Relaxed structures from a DFT study of an adlayer of atomic N on Ru(10-11)

They can include metastable forms and reference structures, such as a clean host or a free molecule. Learned potentials proposed many of the starting structures, and made any amorphous part.

A slab (N9Ru56), relaxed in rev-vdW-DF2 with the first 28 atoms held:
65
Lattice="9.7555 0 0 -4.8777 9.4871 0 0 0 22.5" pbc="T T F"
Ru 3.493 0 6
Ru 8.371 1.355 6
Ru 3.493 2.711 6
Ru -1.385 4.066 6
Ru 3.493 5.421 6
Ru -1.385 6.777 6
Ru 3.493 8.132 6
Ru 0.866 0 6.343
Ru 5.743 1.355 6.343
Ru 0.866 2.711 6.343
Ru 5.744 4.066 6.343
Ru 0.866 5.421 6.343
Ru 5.744 6.777 6.343
Ru 0.866 8.132 6.343
Ru 7.241 0 8.058
Ru 2.363 1.355 8.058
Ru 7.241 2.711 8.058
Ru 2.363 4.066 8.058
Ru -2.515 5.421 8.058
Ru 2.363 6.777 8.058
Ru -2.515 8.132 8.058
Ru 4.614 0 8.401
Ru -0.264 1.355 8.401
Ru 4.614 2.711 8.401
Ru -0.264 4.066 8.401
Ru 4.614 5.421 8.401
Ru -0.264 6.777 8.401
Ru 4.614 8.132 8.401
Ru 6.098 1.366 10.137
Ru 1.214 2.71 10.13
Ru 6.087 6.782 10.127
Ru 1.218 8.125 10.139
Ru 1.194 0.001 10.159
Ru 6.107 4.09 10.167
Ru 1.232 5.4 10.163
Ru 8.315 -0.001 10.363
Ru 3.456 1.353 10.445
Ru 3.463 4.023 10.408
Ru -1.417 5.464 10.406
Ru -1.421 8.139 10.442
Ru 8.339 2.715 10.466
Ru 3.46 6.774 10.461
Ru 4.944 0.006 12.212
Ru 0.098 1.353 12.222
Ru 5.032 2.7 12.181
Ru 0.084 4.087 12.247
Ru 4.963 5.406 12.248
Ru 0.141 6.801 12.195
Ru 4.976 8.133 12.21
Ru -2.413 9.486 12.472
Ru 7.262 1.361 12.56
Ru 2.491 2.719 12.573
Ru 7.295 3.999 12.587
Ru 2.415 5.497 12.583
Ru -2.403 6.776 12.569
Ru 2.387 8.135 12.564
N 8.583 0.006 13.13
N 3.695 4.236 13.237
N -1.175 5.262 13.232
N 3.739 1.318 13.274
N -1.134 8.165 13.273
N 0.76 2.7 13.401
N 5.629 6.796 13.411
N 6.418 2.687 13.643
N 1.541 6.806 13.641

A slab (N11Ru56), relaxed in rev-vdW-DF2 with the first 28 atoms held:
67
Lattice="9.7555 0 0 -4.8777 9.4871 0 0 0 22.5" pbc="T T F"
Ru 3.493 0 6
Ru 8.371 1.355 6
Ru 3.493 2.711 6
Ru -1.385 4.066 6
Ru 3.493 5.421 6
Ru -1.385 6.777 6
Ru 3.493 8.132 6
Ru 0.866 0 6.343
Ru 5.743 1.355 6.343
Ru 0.866 2.711 6.343
Ru 5.744 4.066 6.343
Ru 0.866 5.421 6.343
Ru 5.744 6.777 6.343
Ru 0.866 8.132 6.343
Ru 7.241 0 8.058
Ru 2.363 1.355 8.058
Ru 7.241 2.711 8.058
Ru 2.363 4.066 8.058
Ru -2.515 5.421 8.058
Ru 2.363 6.777 8.058
Ru -2.515 8.132 8.058
Ru 4.614 0 8.401
Ru -0.264 1.355 8.401
Ru 4.614 2.711 8.401
Ru -0.264 4.066 8.401
Ru 4.614 5.421 8.401
Ru -0.264 6.777 8.401
Ru 4.614 8.132 8.401
Ru 6.096 1.384 10.13
Ru 1.235 2.706 10.137
Ru 6.145 4.067 10.097
Ru 1.236 5.436 10.137
Ru 6.096 6.753 10.13
Ru 1.237 8.158 10.157
Ru -3.639 9.466 10.154
Ru 8.339 0.052 10.394
Ru 3.481 1.303 10.437
Ru 8.348 2.71 10.434
Ru 3.513 4.069 10.351
Ru -1.409 5.426 10.428
Ru 3.483 6.835 10.439
Ru -1.413 8.082 10.395
Ru 0.155 1.35 12.233
Ru 0.158 6.785 12.227
Ru 4.97 8.138 12.248
Ru 0.092 9.483 12.241
Ru 5.022 2.613 12.314
Ru 0.109 4.065 12.275
N 3.713 4.07 12.291
Ru 5.025 5.523 12.315
Ru 7.385 1.348 12.549
Ru 7.342 4.07 12.526
Ru -2.364 6.786 12.548
Ru 2.419 0.087 12.583
Ru 2.419 8.057 12.591
Ru 2.269 2.716 12.746
Ru 2.264 5.413 12.745
N -1.138 8.321 13.203
N 3.748 9.306 13.207
N -1.135 2.665 13.317
N -1.129 5.468 13.314
N 5.722 1.247 13.501
N 5.729 6.892 13.502
N 5.797 4.068 13.58
N 1.483 1.236 13.729
N 1.483 6.901 13.725
N 1.364 4.066 13.829

A slab (N11Ru56), relaxed in rev-vdW-DF2 with the first 28 atoms held:
67
Lattice="9.7555 0 0 -4.8777 9.4871 0 0 0 22.5" pbc="T T F"
Ru 3.493 0 6
Ru 8.371 1.355 6
Ru 3.493 2.711 6
Ru -1.385 4.066 6
Ru 3.493 5.421 6
Ru -1.385 6.777 6
Ru 3.493 8.132 6
Ru 0.866 0 6.343
Ru 5.743 1.355 6.343
Ru 0.866 2.711 6.343
Ru 5.744 4.066 6.343
Ru 0.866 5.421 6.343
Ru 5.744 6.777 6.343
Ru 0.866 8.132 6.343
Ru 7.241 0 8.058
Ru 2.363 1.355 8.058
Ru 7.241 2.711 8.058
Ru 2.363 4.066 8.058
Ru -2.515 5.421 8.058
Ru 2.363 6.777 8.058
Ru -2.515 8.132 8.058
Ru 4.614 0 8.401
Ru -0.264 1.355 8.401
Ru 4.614 2.711 8.401
Ru -0.264 4.066 8.401
Ru 4.614 5.421 8.401
Ru -0.264 6.777 8.401
Ru 4.614 8.132 8.401
Ru 1.236 0 10.133
Ru 6.114 1.353 10.098
Ru 1.244 2.725 10.136
Ru 6.114 4.041 10.149
Ru 1.212 5.436 10.109
Ru 6.099 6.758 10.139
Ru 1.211 8.151 10.148
Ru 8.339 0.014 10.421
Ru 3.481 1.367 10.432
Ru 8.352 2.672 10.397
Ru 3.461 4.09 10.398
Ru -1.391 5.393 10.424
Ru 3.47 6.808 10.422
Ru -1.427 8.118 10.388
Ru 0.175 1.355 12.119
Ru 4.962 0.033 12.234
Ru 4.94 2.713 12.224
Ru 0.076 4.04 12.226
Ru 4.877 5.437 12.238
Ru 0.072 6.795 12.153
Ru 4.943 8.17 12.312
Ru 7.379 1.396 12.534
Ru 7.292 4.197 12.534
Ru 2.424 8.091 12.615
Ru 2.38 0.045 12.68
Ru 2.384 2.733 12.697
Ru -2.514 6.875 12.664
Ru 2.37 5.452 12.753
N -1.054 8.202 13.14
N -1.269 2.925 13.231
N 3.859 3.906 13.268
N 3.607 9.432 13.297
N 5.669 1.374 13.394
N 3.864 6.711 13.381
N 6.369 5.401 13.588
N 1.304 6.866 13.62
N 1.396 1.389 13.665
N 1.284 4.141 13.68
N -3.517 8.177 13.746

A slab (N11Ru56), relaxed in rev-vdW-DF2 with the first 28 atoms held:
67
Lattice="9.7555 0 0 -4.8777 9.4871 0 0 0 22.5" pbc="T T F"
Ru 3.493 0 6
Ru 8.371 1.355 6
Ru 3.493 2.711 6
Ru -1.385 4.066 6
Ru 3.493 5.421 6
Ru -1.385 6.777 6
Ru 3.493 8.132 6
Ru 0.866 0 6.343
Ru 5.743 1.355 6.343
Ru 0.866 2.711 6.343
Ru 5.744 4.066 6.343
Ru 0.866 5.421 6.343
Ru 5.744 6.777 6.343
Ru 0.866 8.132 6.343
Ru 7.241 0 8.058
Ru 2.363 1.355 8.058
Ru 7.241 2.711 8.058
Ru 2.363 4.066 8.058
Ru -2.515 5.421 8.058
Ru 2.363 6.777 8.058
Ru -2.515 8.132 8.058
Ru 4.614 0 8.401
Ru -0.264 1.355 8.401
Ru 4.614 2.711 8.401
Ru -0.264 4.066 8.401
Ru 4.614 5.421 8.401
Ru -0.264 6.777 8.401
Ru 4.614 8.132 8.401
Ru 6.11 1.38 10.149
Ru 1.245 2.7 10.133
Ru 6.114 4.08 10.1
Ru 1.235 5.429 10.135
Ru 6.092 6.757 10.146
Ru 1.221 8.156 10.139
Ru -3.664 9.482 10.108
Ru 8.363 0.031 10.426
Ru 3.464 1.326 10.397
Ru -1.408 2.748 10.398
Ru 3.481 4.053 10.428
Ru -1.412 5.406 10.425
Ru 3.449 6.786 10.387
Ru -1.41 8.101 10.419
Ru 0.174 4.07 12.122
Ru 0.072 1.39 12.22
Ru 4.943 2.715 12.219
Ru 4.959 5.395 12.238
Ru 4.943 8.123 12.155
Ru 0.003 9.481 12.239
Ru 0.066 6.748 12.32
Ru 7.293 1.237 12.54
Ru 7.377 4.036 12.534
Ru -2.455 6.827 12.613
Ru 2.387 2.703 12.693
Ru 2.371 5.389 12.676
Ru 2.359 8.043 12.663
Ru -2.507 9.468 12.745
N 3.822 6.716 13.134
N -1.266 2.507 13.237
N 3.858 1.525 13.263
N -1.277 5.489 13.299
N 5.667 4.051 13.395
N -1.015 8.206 13.378
N 6.371 0.03 13.594
N -3.575 8.056 13.614
N 1.286 1.294 13.672
N 1.396 4.042 13.667
N 1.361 6.742 13.754

A slab (N11Ru56), relaxed in rev-vdW-DF2 with the first 28 atoms held:
67
Lattice="9.7555 0 0 -4.8777 9.4871 0 0 0 22.5" pbc="T T F"
Ru 3.493 0 6
Ru 8.371 1.355 6
Ru 3.493 2.711 6
Ru -1.385 4.066 6
Ru 3.493 5.421 6
Ru -1.385 6.777 6
Ru 3.493 8.132 6
Ru 0.866 0 6.343
Ru 5.743 1.355 6.343
Ru 0.866 2.711 6.343
Ru 5.744 4.066 6.343
Ru 0.866 5.421 6.343
Ru 5.744 6.777 6.343
Ru 0.866 8.132 6.343
Ru 7.241 0 8.058
Ru 2.363 1.355 8.058
Ru 7.241 2.711 8.058
Ru 2.363 4.066 8.058
Ru -2.515 5.421 8.058
Ru 2.363 6.777 8.058
Ru -2.515 8.132 8.058
Ru 4.614 0 8.401
Ru -0.264 1.355 8.401
Ru 4.614 2.711 8.401
Ru -0.264 4.066 8.401
Ru 4.614 5.421 8.401
Ru -0.264 6.777 8.401
Ru 4.614 8.132 8.401
Ru 6.09 1.369 10.133
Ru 1.219 2.703 10.133
Ru 6.088 4.097 10.145
Ru 1.23 5.427 10.126
Ru 6.102 6.786 10.093
Ru 1.241 8.141 10.12
Ru -3.658 9.46 10.133
Ru 8.34 0.031 10.379
Ru 3.468 1.328 10.426
Ru 8.343 2.728 10.424
Ru 3.452 4.064 10.402
Ru -1.414 5.433 10.415
Ru 3.471 6.796 10.448
Ru -1.398 8.105 10.421
Ru 0.099 1.37 12.19
Ru 4.93 2.711 12.204
Ru 4.941 5.431 12.24
Ru 0.09 6.78 12.153
Ru 4.931 8.192 12.226
Ru 0.025 9.472 12.214
Ru 0.104 4.062 12.275
Ru -2.441 6.762 12.536
Ru 2.409 0.059 12.597
Ru 7.321 1.332 12.626
Ru 7.341 3.991 12.606
Ru 2.363 8.05 12.554
Ru 2.361 5.366 12.687
Ru 2.428 2.699 12.814
N 3.597 9.318 13.232
N 3.969 1.351 13.32
N -0.963 2.653 13.319
N 3.855 4.223 13.284
N -1.257 5.388 13.292
N -1.177 8.192 13.253
N 5.596 6.827 13.383
N 6.306 2.685 13.573
N 1.449 6.829 13.62
N 1.377 1.247 13.662
N 1.357 4.036 13.76

A slab (N14Ru56), relaxed in rev-vdW-DF2 with the first 28 atoms held:
70
Lattice="9.7555 0 0 -4.8777 9.4871 0 0 0 22.5" pbc="T T F"
Ru 3.493 0 6
Ru 8.371 1.355 6
Ru 3.493 2.711 6
Ru -1.385 4.066 6
Ru 3.493 5.421 6
Ru -1.385 6.777 6
Ru 3.493 8.132 6
Ru 0.866 0 6.343
Ru 5.743 1.355 6.343
Ru 0.866 2.711 6.343
Ru 5.744 4.066 6.343
Ru 0.866 5.421 6.343
Ru 5.744 6.777 6.343
Ru 0.866 8.132 6.343
Ru 7.241 0 8.058
Ru 2.363 1.355 8.058
Ru 7.241 2.711 8.058
Ru 2.363 4.066 8.058
Ru -2.515 5.421 8.058
Ru 2.363 6.777 8.058
Ru -2.515 8.132 8.058
Ru 4.614 0 8.401
Ru -0.264 1.355 8.401
Ru 4.614 2.711 8.401
Ru -0.264 4.066 8.401
Ru 4.614 5.421 8.401
Ru -0.264 6.777 8.401
Ru 4.614 8.132 8.401
Ru 6.138 1.356 10.061
Ru 1.213 5.423 10.138
Ru 6.095 6.772 10.127
Ru 1.215 8.168 10.149
Ru -3.65 9.466 10.115
Ru 1.264 2.725 10.172
Ru 6.083 4.009 10.154
Ru 8.362 0.035 10.4
Ru 8.368 2.696 10.432
Ru 3.513 4.163 10.401
Ru -1.433 5.395 10.397
Ru 3.447 6.799 10.425
Ru -1.403 8.101 10.425
Ru 3.568 1.381 10.467
N 4.708 2.871 11.302
N 2.144 1.873 11.848
Ru 0.014 4.086 12.184
Ru 4.971 5.46 12.207
Ru 4.948 8.09 12.232
Ru 0.065 9.422 12.212
Ru 0.221 1.402 12.337
Ru 0.083 6.795 12.254
Ru 7.338 1.348 12.494
Ru 7.281 4.095 12.563
Ru -2.423 6.781 12.598
Ru 2.426 8.152 12.619
Ru 2.365 5.552 12.657
Ru -2.505 9.399 12.801
N 3.698 9.48 13.217
N 5.642 1.331 13.312
N -1.189 2.69 13.251
N -1.176 5.486 13.313
N 3.855 6.621 13.321
Ru 4.877 3.05 13.392
N 1.496 4.088 13.438
N -0.942 8.327 13.37
N 1.387 6.947 13.685
N -3.496 7.903 13.656
Ru 2.352 2.465 13.772
N 5.84 4.616 13.777
N 1.283 0.977 14.076
N 3.738 2.883 14.852

A slab (N14Ru56), relaxed in rev-vdW-DF2 with the first 28 atoms held:
70
Lattice="9.7555 0 0 -4.8777 9.4871 0 0 0 22.5" pbc="T T F"
Ru 3.493 0 6
Ru 8.371 1.355 6
Ru 3.493 2.711 6
Ru -1.385 4.066 6
Ru 3.493 5.421 6
Ru -1.385 6.777 6
Ru 3.493 8.132 6
Ru 0.866 0 6.343
Ru 5.743 1.355 6.343
Ru 0.866 2.711 6.343
Ru 5.744 4.066 6.343
Ru 0.866 5.421 6.343
Ru 5.744 6.777 6.343
Ru 0.866 8.132 6.343
Ru 7.241 0 8.058
Ru 2.363 1.355 8.058
Ru 7.241 2.711 8.058
Ru 2.363 4.066 8.058
Ru -2.515 5.421 8.058
Ru 2.363 6.777 8.058
Ru -2.515 8.132 8.058
Ru 4.614 0 8.401
Ru -0.264 1.355 8.401
Ru 4.614 2.711 8.401
Ru -0.264 4.066 8.401
Ru 4.614 5.421 8.401
Ru -0.264 6.777 8.401
Ru 4.614 8.132 8.401
Ru 1.233 0.017 10.134
Ru 6.082 1.344 10.135
Ru 1.208 5.439 10.146
Ru 6.108 6.76 10.14
Ru 1.215 8.144 10.142
Ru 1.172 2.71 10.159
Ru 6.087 4.077 10.163
Ru 8.311 0.015 10.408
Ru 8.346 2.704 10.435
Ru -1.429 5.381 10.395
Ru 3.463 6.777 10.399
Ru 3.541 1.345 10.532
Ru 3.529 4.065 10.547
Ru -1.395 8.126 10.469
N 4.997 2.716 11.268
N 2.529 2.679 11.541
Ru 5.042 8.17 12.068
Ru 0.03 1.375 12.207
Ru 0.08 4.022 12.163
Ru 0.104 6.644 12.199
Ru 4.97 5.565 12.316
Ru -0.009 9.246 12.542
Ru 7.262 1.339 12.564
Ru 7.361 4.232 12.598
Ru 2.399 5.349 12.613
Ru 2.528 8.097 12.552
Ru -2.421 6.992 12.683
Ru 2.288 0.117 12.779
N 8.534 0.024 13.246
N -1.253 2.761 13.227
N -1.203 5.678 13.331
Ru 4.972 3.017 13.351
N 3.631 6.561 13.352
N 5.624 1.241 13.477
Ru 2.364 2.79 13.51
N 0.966 7.784 13.515
N 1.26 4.371 13.746
N -3.668 8.092 13.653
N -1.358 8.55 13.713
N 1.2 1.321 13.801
N 5.857 4.606 13.771
N 3.682 2.921 14.701

A slab (N14Ru56), relaxed in rev-vdW-DF2 with the first 28 atoms held:
70
Lattice="9.7555 0 0 -4.8777 9.4871 0 0 0 22.5" pbc="T T F"
Ru 3.493 0 6
Ru 8.371 1.355 6
Ru 3.493 2.711 6
Ru -1.385 4.066 6
Ru 3.493 5.421 6
Ru -1.385 6.777 6
Ru 3.493 8.132 6
Ru 0.866 0 6.343
Ru 5.743 1.355 6.343
Ru 0.866 2.711 6.343
Ru 5.744 4.066 6.343
Ru 0.866 5.421 6.343
Ru 5.744 6.777 6.343
Ru 0.866 8.132 6.343
Ru 7.241 0 8.058
Ru 2.363 1.355 8.058
Ru 7.241 2.711 8.058
Ru 2.363 4.066 8.058
Ru -2.515 5.421 8.058
Ru 2.363 6.777 8.058
Ru -2.515 8.132 8.058
Ru 4.614 0 8.401
Ru -0.264 1.355 8.401
Ru 4.614 2.711 8.401
Ru -0.264 4.066 8.401
Ru 4.614 5.421 8.401
Ru -0.264 6.777 8.401
Ru 4.614 8.132 8.401
Ru 1.226 0.024 10.146
Ru 6.149 1.315 10.127
Ru 1.269 2.718 10.12
Ru 6.155 4.117 10.13
Ru 1.224 5.401 10.148
Ru 6.071 6.76 10.141
Ru 1.192 8.157 10.142
Ru 3.524 1.35 10.436
Ru -1.323 2.711 10.351
Ru 3.533 4.076 10.44
Ru -1.408 5.47 10.392
Ru 3.444 6.81 10.429
Ru -1.427 8.1 10.43
Ru 3.467 9.441 10.396
N 5.113 2.72 11.057
Ru 0.016 1.222 12.237
Ru 0.016 4.206 12.245
N -1.383 2.72 12.328
Ru 4.936 5.454 12.303
Ru 0.085 6.838 12.291
Ru 4.96 8.076 12.286
Ru 0.058 9.468 12.301
N 3.546 1.455 12.453
N 3.542 3.983 12.457
Ru -2.452 6.849 12.616
Ru 2.424 8.075 12.625
Ru 7.19 1.176 12.701
Ru 7.192 4.265 12.703
Ru 2.323 5.55 12.796
Ru -2.557 9.376 12.789
Ru 2.013 2.714 12.878
Ru 5.08 2.72 13.103
N -1.243 5.524 13.384
N 3.897 6.686 13.408
N -0.986 8.241 13.405
N 3.634 9.408 13.381
N 1.224 1.247 13.777
N 1.226 4.184 13.778
N 1.354 6.963 13.77
N -3.525 7.96 13.764
N 5.691 1.069 13.865
N 5.693 4.366 13.869

A slab (N14Ru56), relaxed in rev-vdW-DF2 with the first 28 atoms held:
70
Lattice="9.7555 0 0 -4.8777 9.4871 0 0 0 22.5" pbc="T T F"
Ru 3.493 0 6
Ru 8.371 1.355 6
Ru 3.493 2.711 6
Ru -1.385 4.066 6
Ru 3.493 5.421 6
Ru -1.385 6.777 6
Ru 3.493 8.132 6
Ru 0.866 0 6.343
Ru 5.743 1.355 6.343
Ru 0.866 2.711 6.343
Ru 5.744 4.066 6.343
Ru 0.866 5.421 6.343
Ru 5.744 6.777 6.343
Ru 0.866 8.132 6.343
Ru 7.241 0 8.058
Ru 2.363 1.355 8.058
Ru 7.241 2.711 8.058
Ru 2.363 4.066 8.058
Ru -2.515 5.421 8.058
Ru 2.363 6.777 8.058
Ru -2.515 8.132 8.058
Ru 4.614 0 8.401
Ru -0.264 1.355 8.401
Ru 4.614 2.711 8.401
Ru -0.264 4.066 8.401
Ru 4.614 5.421 8.401
Ru -0.264 6.777 8.401
Ru 4.614 8.132 8.401
Ru 1.231 0.019 10.143
Ru 6.146 1.299 10.109
Ru 1.264 2.727 10.112
Ru 6.165 4.124 10.124
Ru 1.229 5.406 10.138
Ru 6.078 6.765 10.141
Ru 1.201 8.149 10.147
Ru 3.505 1.353 10.412
Ru -1.334 2.705 10.392
Ru 3.543 4.076 10.424
Ru -1.401 5.476 10.393
Ru 3.456 6.784 10.42
Ru -1.421 8.115 10.433
Ru 3.475 9.436 10.409
N 5.089 2.718 10.996
Ru 0.056 1.206 12.233
Ru 0.049 4.219 12.204
Ru 4.987 0.006 12.288
Ru 4.961 5.418 12.34
Ru 0.117 6.837 12.327
Ru 4.937 8.063 12.29
N -1.298 2.725 12.419
N 3.526 3.98 12.407
N 3.624 1.437 12.482
Ru 7.259 1.15 12.614
Ru -2.434 6.836 12.619
Ru 7.237 4.243 12.693
Ru 2.345 5.575 12.781
Ru -2.531 9.356 12.781
Ru 2.039 2.697 12.856
Ru 2.406 8.119 12.905
Ru 5.087 2.725 12.982
N -1.229 5.532 13.401
N 3.887 6.695 13.426
N -1.002 8.206 13.402
N 3.816 9.455 13.421
N 1.242 4.158 13.736
N 6.215 0.071 13.811
N 1.286 1.222 13.768
N -3.511 7.95 13.75
N 5.74 4.299 13.863
N 1.315 6.824 13.869

A slab (N15Ru56), relaxed in rev-vdW-DF2 with the first 28 atoms held:
71
Lattice="9.7555 0 0 -4.8777 9.4871 0 0 0 22.5" pbc="T T F"
Ru 3.493 0 6
Ru 8.371 1.355 6
Ru 3.493 2.711 6
Ru -1.385 4.066 6
Ru 3.493 5.421 6
Ru -1.385 6.777 6
Ru 3.493 8.132 6
Ru 0.866 0 6.343
Ru 5.743 1.355 6.343
Ru 0.866 2.711 6.343
Ru 5.744 4.066 6.343
Ru 0.866 5.421 6.343
Ru 5.744 6.777 6.343
Ru 0.866 8.132 6.343
Ru 7.241 0 8.058
Ru 2.363 1.355 8.058
Ru 7.241 2.711 8.058
Ru 2.363 4.066 8.058
Ru -2.515 5.421 8.058
Ru 2.363 6.777 8.058
Ru -2.515 8.132 8.058
Ru 4.614 0 8.401
Ru -0.264 1.355 8.401
Ru 4.614 2.711 8.401
Ru -0.264 4.066 8.401
Ru 4.614 5.421 8.401
Ru -0.264 6.777 8.401
Ru 4.614 8.132 8.401
Ru 1.235 0.007 10.13
Ru 6.144 1.329 10.112
Ru 1.235 2.719 10.144
Ru 6.147 4.101 10.117
Ru 1.234 5.422 10.132
Ru 6.071 6.748 10.146
Ru 1.194 8.171 10.148
Ru 8.356 0.025 10.411
Ru -1.359 2.715 10.438
Ru -1.398 5.4 10.413
Ru 3.445 6.823 10.405
Ru -1.428 8.088 10.406
Ru 3.494 1.36 10.482
Ru 3.498 4.068 10.489
N 5.047 2.715 11.028
Ru 0.172 1.388 12.139
Ru 0.173 4.039 12.143
Ru 4.931 5.465 12.338
Ru -0.001 6.789 12.277
Ru 4.88 8.13 12.274
Ru 0.058 9.452 12.325
N 3.5 1.452 12.524
N 3.499 3.976 12.528
Ru 7.383 1.292 12.561
Ru 7.39 4.129 12.561
Ru -2.526 6.814 12.636
Ru 2.356 8.101 12.638
Ru 2.289 5.558 12.715
Ru -2.584 9.354 12.716
Ru 5.194 2.708 13.017
N -1.166 2.712 13.187
N -1.325 5.593 13.404
N 3.904 6.68 13.382
N -0.97 8.241 13.383
N 3.565 9.324 13.399
N 5.846 1.075 13.733
N 1.238 1.252 13.717
N 1.238 4.177 13.72
N 5.846 4.345 13.727
N 1.321 6.914 13.728
N -3.557 8.001 13.728
Ru 2.493 2.712 13.884
N 3.118 2.717 15.403

A slab (N15Ru56), relaxed in rev-vdW-DF2 with the first 28 atoms held:
71
Lattice="9.7555 0 0 -4.8777 9.4871 0 0 0 22.5" pbc="T T F"
Ru 3.493 0 6
Ru 8.371 1.355 6
Ru 3.493 2.711 6
Ru -1.385 4.066 6
Ru 3.493 5.421 6
Ru -1.385 6.777 6
Ru 3.493 8.132 6
Ru 0.866 0 6.343
Ru 5.743 1.355 6.343
Ru 0.866 2.711 6.343
Ru 5.744 4.066 6.343
Ru 0.866 5.421 6.343
Ru 5.744 6.777 6.343
Ru 0.866 8.132 6.343
Ru 7.241 0 8.058
Ru 2.363 1.355 8.058
Ru 7.241 2.711 8.058
Ru 2.363 4.066 8.058
Ru -2.515 5.421 8.058
Ru 2.363 6.777 8.058
Ru -2.515 8.132 8.058
Ru 4.614 0 8.401
Ru -0.264 1.355 8.401
Ru 4.614 2.711 8.401
Ru -0.264 4.066 8.401
Ru 4.614 5.421 8.401
Ru -0.264 6.777 8.401
Ru 4.614 8.132 8.401
Ru 1.235 0.034 10.141
Ru 6.134 1.312 10.124
Ru 1.267 2.723 10.084
Ru 6.136 4.114 10.138
Ru 1.232 5.395 10.142
Ru 6.072 6.769 10.132
Ru 1.2 8.142 10.133
Ru -1.345 2.708 10.358
Ru -1.419 5.454 10.396
Ru 3.443 6.802 10.407
Ru -1.421 8.091 10.407
Ru 3.462 9.463 10.396
Ru 3.545 1.371 10.497
Ru 3.543 4.074 10.48
N 5.211 2.709 11.15
Ru 0.012 1.28 12.228
Ru 0.014 4.144 12.207
Ru 4.917 5.552 12.249
Ru 0.078 9.365 12.212
N 8.29 2.768 12.344
Ru 0.074 6.775 12.32
Ru 4.881 8.147 12.264
N 3.732 1.414 12.55
N 3.645 4.013 12.525
Ru -2.482 6.891 12.595
Ru 7.159 1.147 12.651
Ru 2.132 2.685 12.739
Ru 7.166 4.314 12.749
Ru -2.541 9.431 12.734
Ru 2.348 5.536 12.773
Ru 2.353 8.101 12.853
N 8.635 0.034 13.37
N -1.235 5.547 13.355
N 3.823 6.764 13.425
N -1.068 8.189 13.396
Ru 5.022 2.783 13.572
N 1.274 1.295 13.73
N 1.259 4.107 13.676
N -3.543 8.041 13.707
N 1.292 6.775 13.841
N 1.263 9.46 13.787
N 5.721 4.601 13.863
N 4.929 2.105 15.047

A slab (N15Ru56), relaxed in rev-vdW-DF2 with the first 28 atoms held:
71
Lattice="9.7555 0 0 -4.8777 9.4871 0 0 0 22.5" pbc="T T F"
Ru 3.493 0 6
Ru 8.371 1.355 6
Ru 3.493 2.711 6
Ru -1.385 4.066 6
Ru 3.493 5.421 6
Ru -1.385 6.777 6
Ru 3.493 8.132 6
Ru 0.866 0 6.343
Ru 5.743 1.355 6.343
Ru 0.866 2.711 6.343
Ru 5.744 4.066 6.343
Ru 0.866 5.421 6.343
Ru 5.744 6.777 6.343
Ru 0.866 8.132 6.343
Ru 7.241 0 8.058
Ru 2.363 1.355 8.058
Ru 7.241 2.711 8.058
Ru 2.363 4.066 8.058
Ru -2.515 5.421 8.058
Ru 2.363 6.777 8.058
Ru -2.515 8.132 8.058
Ru 4.614 0 8.401
Ru -0.264 1.355 8.401
Ru 4.614 2.711 8.401
Ru -0.264 4.066 8.401
Ru 4.614 5.421 8.401
Ru -0.264 6.777 8.401
Ru 4.614 8.132 8.401
Ru 1.236 0.029 10.133
Ru 6.112 1.356 10.134
Ru 6.111 4.081 10.111
Ru 1.212 5.449 10.134
Ru 6.098 6.725 10.143
Ru 1.222 8.161 10.137
Ru 1.27 2.685 10.17
Ru 8.323 0.022 10.409
Ru -1.429 5.371 10.4
Ru 3.468 6.803 10.409
Ru -1.403 8.075 10.449
Ru 3.549 1.306 10.455
Ru -1.373 2.714 10.452
Ru 3.531 4.059 10.477
N 4.99 2.771 11.16
N 2.123 3.402 11.879
Ru 5.079 8.137 12.09
Ru 4.928 5.561 12.249
Ru 0.116 6.714 12.16
Ru -0.047 1.355 12.254
Ru 0.211 4.009 12.276
N 3.74 1.225 12.4
Ru 7.341 4.117 12.542
Ru 0.139 9.189 12.5
Ru 7.21 1.366 12.575
Ru 2.388 5.369 12.598
Ru 2.586 8.117 12.586
Ru -2.399 6.875 12.682
Ru -2.623 9.48 12.792
N -1.12 5.481 13.171
N -1.246 2.76 13.309
N 3.724 9.478 13.287
Ru 4.874 2.54 13.416
N 5.648 4.243 13.419
N 3.653 6.546 13.371
N 1.358 1.425 13.632
N 1.021 7.72 13.553
N -3.67 7.982 13.689
N -1.356 8.398 13.657
N 5.902 1.026 13.923
Ru 2.352 3.05 13.872
N 1.301 4.574 14.033
N 3.72 2.745 14.949
